Relaxed surfaces of HgSrCd2GeS6 (Cc)

Miller indices refer to the conventional cell with roughly a = 13.1 Å, b = 7.3 Å, c = 12.5 Å, beta = 108.3°. A slab's termination, or an adsorbate's site, needn't be the most stable one. Unless it was free, the lattice is the bulk crystal's, which may come from another functional.

A (100) slab (8 Cd, 4 Ge, 4 Hg, 24 S and 4 Sr atoms), relaxed in r2SCAN with the first 20 atoms held:
44
Lattice="7.3199 0 0 0 12.3992 0 0 0 25.5862" pbc="T T F"
S 2.194 4.34 10.283
S 5.126 10.54 10.283
S 5.298 2.141 10.749
S 2.022 8.341 10.749
S 1.617 0.009 11.52
Cd 0.905 6.178 11.486
S 5.703 6.208 11.52
Cd 6.415 12.377 11.486
Hg 2.616 2.316 11.643
Hg 4.704 8.515 11.643
S 1.828 5.882 13.944
S 5.491 12.081 13.944
S 6.89 3.066 14.064
Sr 4.758 5.212 14.098
S 0.43 9.266 14.064
Sr 2.562 11.412 14.098
S 3.201 2.585 14.181
S 4.119 8.784 14.181
Ge 1.472 3.83 14.808
Ge 5.848 10.029 14.808
S 5.414 3.758 7.603
S 1.906 9.957 7.603
S 3.102 1.097 7.947
Sr 0.945 3.187 7.912
S 4.218 7.296 7.947
Sr 6.375 9.387 7.912
S 6.8 0.47 7.973
S 0.52 6.67 7.973
Ge 5.121 1.748 8.511
Ge 2.199 7.948 8.511
Cd 4.526 5.252 9.413
Cd 2.794 11.451 9.413
Cd 6.566 1.126 15.726
Cd 0.754 7.325 15.726
S 1.445 0.118 16.62
S 5.875 6.318 16.62
Cd 3.142 1.997 16.915
Cd 4.177 8.197 16.915
S 1.621 4.025 17.018
S 5.698 10.225 17.018
Hg 5.98 4.076 17.388
Hg 1.339 10.276 17.388
S 5.407 1.836 17.899
S 1.913 8.036 17.899

A (20-1) slab (8 Cd, 4 Ge, 4 Hg, 24 S and 4 Sr atoms), relaxed in r2SCAN with the first 15 atoms held:
44
Lattice="7.3199 0 0 3.66 12.0966 0 0 0 28.2307" pbc="T T F"
Hg 2.616 2.041 11.786
Ge 9.508 8.49 12.079
Sr 6.222 10.04 12.185
S 9.151 10.694 12.398
Cd 8.225 5.429 13.646
S 5.703 5.438 13.69
S 3.201 0.96 14.1
S 9.342 7.662 14.131
S 6.89 1.433 14.248
Cd 10.2 11.027 14.729
S 5.126 9.786 14.867
Hg 4.704 7.351 14.986
Ge 1.472 1.704 15.279
Sr 4.758 3.254 15.385
S 1.828 3.907 15.598
S 7.066 2.737 7.601
S 3.358 3.139 7.631
S 9.055 11.373 7.777
Cd 3.587 0.845 8.674
Ge 5.278 3.466 8.691
Sr 8.551 4.882 8.938
Cd 6.997 0.725 9.239
S 5.632 5.571 9.185
Hg 8.539 9.628 9.206
S 1.831 0.081 10.281
S 5.231 2.146 10.53
S 7.867 7.836 10.625
S 4.076 8.206 11.017
Cd 4.528 5.689 11.488
S 2.217 4.486 11.604
Cd 6.394 10.632 16.92
S 9.019 10.542 17.015
S 4.214 6.227 17.19
S 1.635 0.807 17.271
Hg 5.902 0.656 17.729
S 7.795 6.611 17.738
S 5.847 2.984 18.082
Cd 8.243 4.055 18.205
Ge 5.83 7.09 18.569
Sr 2.725 8.158 18.845
S 5.506 9.271 18.853
Cd 4.126 4.171 19.668
S 2.002 3.289 20.206
S 5.061 6.342 20.478

A (201) slab (12 Cd, 6 Ge, 6 Hg, 36 S and 6 Sr atoms), relaxed in r2SCAN with the first 28 atoms held:
66
Lattice="7.3199 0 0 -3.66 15.7299 0 0 0 30.271" pbc="T T F"
Hg 4.704 7.772 11.925
S 2.194 3.4 12.335
S -1.828 11.958 12.622
Cd 0.905 5.564 12.709
S 5.703 5.606 12.728
Sr 2.562 11.405 13.03
S 5.298 1.567 13.635
Cd -0.78 14.048 13.706
S 0.43 9.422 13.85
S 4.119 9.026 14.149
Ge -1.472 10.418 14.229
Hg 2.616 2.082 14.386
S 1.466 13.44 14.795
S 1.828 6.268 15.082
S -2.043 15.645 15.189
Cd 2.755 15.604 15.17
Sr 4.758 5.715 15.49
S -1.638 11.606 16.096
Cd 0.78 8.358 16.166
S -0.43 3.731 16.311
S 3.201 3.336 16.609
Ge 1.472 4.727 16.69
Hg 1.044 12.121 16.847
S -1.466 7.749 17.256
S 5.491 0.577 17.543
Cd 4.565 9.913 17.631
S 2.043 9.955 17.649
Sr 2.562 0.024 17.951
S 1.809 7.457 7.684
S -2.137 13.352 8.563
Sr -0.843 6.855 8.935
S 4.257 5 8.96
Ge 2.271 5.843 9.2
S 0.668 4.375 9.256
Cd 2.563 9.176 9.339
Hg 3.139 12.709 9.465
S 5.067 9.25 9.915
S 5.528 1.785 10.123
Cd -1.105 11.701 10.078
S 1.418 11.225 10.257
Sr 1.113 1.284 10.511
S 2.05 7.153 11.101
Cd 4.54 3.807 11.265
S -0.406 15.105 11.435
Ge 5.207 0.324 11.758
S 3.234 14.654 11.782
Cd 6.514 2.658 18.64
S 1.651 5.839 18.592
S 4.096 13.818 18.936
Hg -1.182 6.192 19.139
S 0.439 13.387 19.074
Ge 2.166 14.814 19.194
Cd 3.112 3.996 19.505
S 1.459 2.072 19.776
S -1.92 10.67 20.086
S 5.415 4.185 20.297
Sr 1.12 10.093 20.466
S 5.58 0.163 21.088
Ge 5.017 8.731 21.052
S 3.106 7.959 21.244
Cd 4.098 12.719 21.308
Hg 1.463 0.333 21.392
S -0.487 7.718 21.447
Cd 0.664 13.819 21.999
S 2.099 11.905 22.469
S -1.7 14.218 22.755

A (001) slab (4 Cd, 2 Ge, 2 Hg, 12 S and 2 Sr atoms), relaxed in r2SCAN with the first 10 atoms held:
22
Lattice="7.3199 0 0 -3.66 6.5679 0 0 0 25.5644" pbc="T T F"
Ge 1.472 4.092 10.982
S 1.638 6.278 11.327
Hg 2.616 0.614 11.438
S -0.43 3.149 11.477
S 3.201 3.11 11.971
S -2.043 6.349 13.593
Cd 2.755 6.307 13.612
Cd -0.78 4.18 13.808
S 5.491 1.983 14.656
S 1.466 4.593 14.986
S 5.639 1.937 7.577
Cd 0.547 1.824 8.486
S 1.815 4.065 8.708
Cd 1.028 6.555 8.671
S 2.136 0.004 8.997
Sr 4.755 3.894 9.573
Sr 2.564 1.931 15.585
S 0.478 0.301 16.833
Ge 6.132 1.637 16.875
Hg 0.193 5.23 17.239
S 4.234 0.946 17.842
S -1.215 3.508 18.03
